Relaxed structures from a DFT study of a kink in the step along [1-10] on the (110) surface of Cu (Fm-3m); unreconstructed, from the vicinal (15 17 -3) surface with kinks 7.6 Å apart and terraces 9.5 Å wide

They can include metastable forms, forms that only their symmetry keeps from distorting, and reference structures, such as a clean host or a free molecule. Many lattices were held, and may come from another functional.

A slab (25 Cu atoms), relaxed in PBEsol:
25
Lattice="2.524 0 0 1.262 9.0125 0 0 0 24" pbc="T T F"
Cu 1.262 2.638 6.121
Cu 1.262 6.188 6.589
Cu 2.524 0.697 6.999
Cu 2.524 4.264 7.473
Cu 2.524 7.799 7.953
Cu 1.262 2.303 8.521
Cu 1.262 5.844 9.014
Cu 2.524 0.342 9.495
Cu 2.524 3.897 9.998
Cu 2.524 7.425 10.497
Cu 1.262 1.938 10.999
Cu 1.262 5.482 11.507
Cu 0 0 12
Cu 2.524 3.53 12.493
Cu 2.524 7.075 13.001
Cu 1.262 1.588 13.503
Cu 1.262 5.116 14.002
Cu 1.262 8.671 14.505
Cu 2.524 3.169 14.986
Cu 2.524 6.709 15.479
Cu 1.262 1.213 16.047
Cu 1.262 4.748 16.527
Cu 1.262 8.315 17.001
Cu 2.524 2.824 17.411
Cu 2.524 6.375 17.879

A slab (79 Cu atoms), relaxed in PBEsol:
79
Lattice="8.3712 0 0 2.6636 8.702 0 0 0 24.2" pbc="T T F"
Cu 1.85 1.992 6.169
Cu 7.978 3.042 6.294
Cu 5.715 4.102 6.445
Cu 3.437 5.156 6.579
Cu 9.525 6.239 6.734
Cu 7.237 7.299 6.874
Cu 4.946 8.383 6.99
Cu 8.358 0.719 7.108
Cu 6.086 1.791 7.268
Cu 3.81 2.851 7.396
Cu 1.531 3.953 7.56
Cu 7.619 5.014 7.706
Cu 5.332 6.084 7.851
Cu 3.054 7.139 8
Cu 9.141 8.206 8.16
Cu 4.195 0.563 8.303
Cu 1.917 1.613 8.534
Cu 7.993 2.68 8.696
Cu 5.708 3.744 8.847
Cu 3.433 4.813 9
Cu 9.522 5.879 9.158
Cu 7.237 6.945 9.3
Cu 4.951 7.996 9.455
Cu 8.366 0.355 9.602
Cu 6.079 1.418 9.758
Cu 3.805 2.49 9.915
Cu 1.525 3.56 10.075
Cu 7.615 4.629 10.227
Cu 5.337 5.694 10.381
Cu 3.051 6.76 10.536
Cu 9.133 7.822 10.696
Cu 4.182 0.183 10.846
Cu 1.898 1.244 11.005
Cu 7.984 2.307 11.168
Cu 5.704 3.374 11.321
Cu 3.426 4.442 11.483
Cu 9.517 5.51 11.637
Cu 7.235 6.577 11.79
Cu 4.951 7.638 11.946
Cu 0 0 12.1
Cu 6.084 1.064 12.254
Cu 3.8 2.125 12.41
Cu 1.517 3.192 12.563
Cu 7.609 4.26 12.717
Cu 5.331 5.328 12.879
Cu 3.051 6.395 13.032
Cu 9.137 7.458 13.195
Cu 6.853 8.519 13.354
Cu 1.902 0.88 13.504
Cu 7.984 1.942 13.664
Cu 5.698 3.008 13.819
Cu 3.42 4.072 13.973
Cu 9.51 5.142 14.125
Cu 7.23 6.212 14.285
Cu 4.956 7.284 14.442
Cu 2.669 8.347 14.598
Cu 6.084 0.706 14.745
Cu 3.797 1.757 14.9
Cu 1.513 2.823 15.042
Cu 7.602 3.889 15.2
Cu 5.327 4.958 15.353
Cu 3.041 6.022 15.504
Cu 9.118 7.089 15.666
Cu 6.84 8.139 15.897
Cu 1.894 0.496 16.04
Cu 7.981 1.562 16.2
Cu 5.702 2.618 16.349
Cu 3.416 3.688 16.494
Cu 9.503 4.749 16.64
Cu 7.224 5.851 16.804
Cu 4.949 6.911 16.932
Cu 2.676 7.983 17.092
Cu 6.089 0.319 17.21
Cu 3.798 1.403 17.326
Cu 1.51 2.463 17.466
Cu 7.598 3.546 17.621
Cu 5.32 4.6 17.755
Cu 3.057 5.66 17.906
Cu 9.185 6.71 18.031

A slab (19 Cu atoms), relaxed in PBEsol:
19
Lattice="2.524 0 0 1.262 9.0125 0 0 0 21" pbc="T T F"
Cu 2.524 4.231 6.127
Cu 2.524 7.782 6.584
Cu 1.262 2.288 6.999
Cu 1.262 5.857 7.474
Cu 2.524 0.38 7.955
Cu 2.524 3.891 8.524
Cu 2.524 7.436 9.009
Cu 1.262 1.932 9.494
Cu 1.262 5.488 9.993
Cu 0 0 10.5
Cu 2.524 3.524 11.007
Cu 2.524 7.081 11.506
Cu 1.262 1.576 11.991
Cu 1.262 5.122 12.476
Cu 1.262 8.633 13.045
Cu 2.524 3.155 13.526
Cu 2.524 6.724 14.001
Cu 1.262 1.23 14.416
Cu 1.262 4.781 14.873

A slab (60 Cu atoms), relaxed in PBEsol:
60
Lattice="8.3712 0 0 2.6636 8.702 0 0 0 21.2" pbc="T T F"
Cu 2.614 3.399 6.166
Cu 8.742 4.448 6.287
Cu 6.477 5.511 6.437
Cu 4.197 6.563 6.575
Cu 10.284 7.652 6.722
Cu 5.332 0.014 6.872
Cu 3.046 1.094 6.991
Cu 0.75 2.127 7.104
Cu 6.848 3.198 7.254
Cu 4.572 4.263 7.386
Cu 2.291 5.365 7.547
Cu 8.379 6.427 7.696
Cu 6.094 7.495 7.84
Cu 3.814 8.548 7.99
Cu 7.236 0.916 8.147
Cu 4.954 1.982 8.292
Cu 2.677 3.027 8.525
Cu 8.755 4.093 8.679
Cu 6.471 5.16 8.827
Cu 4.195 6.23 8.986
Cu 10.281 7.297 9.136
Cu 7.994 8.361 9.285
Cu 3.047 0.707 9.441
Cu 0.755 1.766 9.587
Cu 6.839 2.834 9.738
Cu 4.566 3.911 9.902
Cu 2.288 4.983 10.057
Cu 8.379 6.046 10.208
Cu 6.098 7.101 10.371
Cu 3.809 8.169 10.522
Cu 7.225 0.533 10.678
Cu 4.937 1.601 10.829
Cu 2.655 2.656 10.992
Cu 8.747 3.719 11.143
Cu 6.469 4.791 11.298
Cu 4.196 5.868 11.462
Cu 10.28 6.936 11.613
Cu 7.988 7.995 11.759
Cu 3.041 0.341 11.915
Cu 0.754 1.405 12.064
Cu 6.84 2.472 12.214
Cu 4.564 3.542 12.373
Cu 2.28 4.609 12.521
Cu 8.358 5.675 12.675
Cu 6.08 6.72 12.908
Cu 3.799 7.786 13.053
Cu 7.22 0.153 13.21
Cu 4.941 1.207 13.36
Cu 2.656 2.275 13.504
Cu 8.743 3.337 13.653
Cu 6.463 4.439 13.814
Cu 4.187 5.504 13.946
Cu 10.284 6.575 14.096
Cu 7.988 7.608 14.209
Cu 5.703 8.688 14.328
Cu 0.751 1.05 14.478
Cu 6.837 2.139 14.625
Cu 4.558 3.191 14.763
Cu 2.293 4.254 14.913
Cu 8.42 5.303 15.034
